Relaxed crystal structures

CdZnSiTe4 (I-4), relaxed in HSEsol:
{"group": "I-4", "cell": {"a": 6.013, "c": 11.677}, "sites": [["Cd", "2a", 0, 0, 0], ["Si", "2b", 0, 0, 0.5], ["Zn", "2c", 0, 0.5, 0.25], ["Te", "8g", 0.2909, 0.2541, 0.1366]]}

CdZn4Te5 (I-4), relaxed in HSEsol:
{"group": "I-4", "cell": {"a": 9.718, "c": 6.154}, "sites": [["Cd", "2a", 0, 0, 0], ["Zn", "8g", 0.1966, 0.4005, -0.0003], ["Te", "2c", 0, 0.5, 0.25], ["Te", "8g", 0.2083, 0.8946, 0.2642]]}

CdZn3Te4 (Pm), relaxed in HSEsol:
{"group": "Pm", "cell": {"a": 7.549, "b": 4.35, "c": 7.163, "beta": 90.03}, "sites": [["Cd", "1a", 0, 0, 0], ["Zn", "1b", 0.4963, 0.5, -0.0029], ["Zn", "1a", 0.3354, 0, 0.496], ["Zn", "1b", 0.8261, 0.5, 0.4948], ["Te", "1a", -0.0011, 0, 0.3885], ["Te", "1b", 0.4963, 0.5, 0.3663], ["Te", "1a", 0.3445, 0, 0.8651], ["Te", "1b", 0.8165, 0.5, 0.8613]]}

CdB2Te4 (I-4), relaxed in HSEsol:
{"group": "I-4", "cell": {"a": 5.976, "c": 9.833}, "sites": [["Cd", "2a", 0, 0, 0], ["B", "2b", 0, 0, 0.5], ["B", "2c", 0, 0.5, 0.25], ["Te", "8g", 0.2713, 0.3037, 0.1404]]}

CdZnSiTe4 (I-4), relaxed in HSEsol:
{"group": "I-4", "cell": {"a": 6.315, "c": 11.063}, "sites": [["Cd", "2a", 0, 0, 0], ["Zn", "2b", 0, 0, 0.5], ["Si", "2c", 0, 0.5, 0.25], ["Te", "8g", 0.2567, 0.2665, 0.1406]]}

Cd2SiTe4 (I-42m), relaxed in HSEsol:
{"group": "I-42m", "cell": {"a": 6.483, "c": 11.154}, "sites": [["Si", "2a", 0, 0, 0], ["Cd", "4d", 0, 0.5, 0.25], ["Te", "8i", 0.2411, 0.2411, 0.1048]]}

Cd2SiTe4 (I-4), relaxed in HSEsol:
{"group": "I-4", "cell": {"a": 6.066, "c": 12.04}, "sites": [["Cd", "2a", 0, 0, 0], ["Si", "2b", 0, 0, 0.5], ["Cd", "2c", 0, 0.5, 0.25], ["Te", "8g", 0.3036, 0.2438, 0.1308]]}

Cd2SiTe4 (P-42m), relaxed in HSEsol:
{"group": "P-42m", "cell": {"a": 6.42, "c": 5.564}, "sites": [["Si", "1a", 0, 0, 0], ["Cd", "2f", 0.5, 0, 0.5], ["Te", "4n", 0.2477, 0.2477, 0.2015]]}
